Relaxed crystal structures

SnVO4 (I41md), relaxed in r2SCAN:
{"group": "I4_1md", "cell": {"a": 6.514, "c": 6.196}, "sites": [["Sn", "4a", 0, 0, 0], ["V", "4a", 0, 0, 0.5018], ["O", "8b", 0, 0.3093, 0.9871], ["O", "8b", 0, 0.2975, 0.5089]]}

GeVO4 (I41md), relaxed in r2SCAN:
{"group": "I4_1md", "cell": {"a": 6.234, "c": 5.896}, "sites": [["Ge", "4a", 0, 0, 0], ["V", "4a", 0, 0, 0.503], ["O", "8b", 0, 0.3057, 0.0042], ["O", "8b", 0, 0.3003, 0.4882]]}
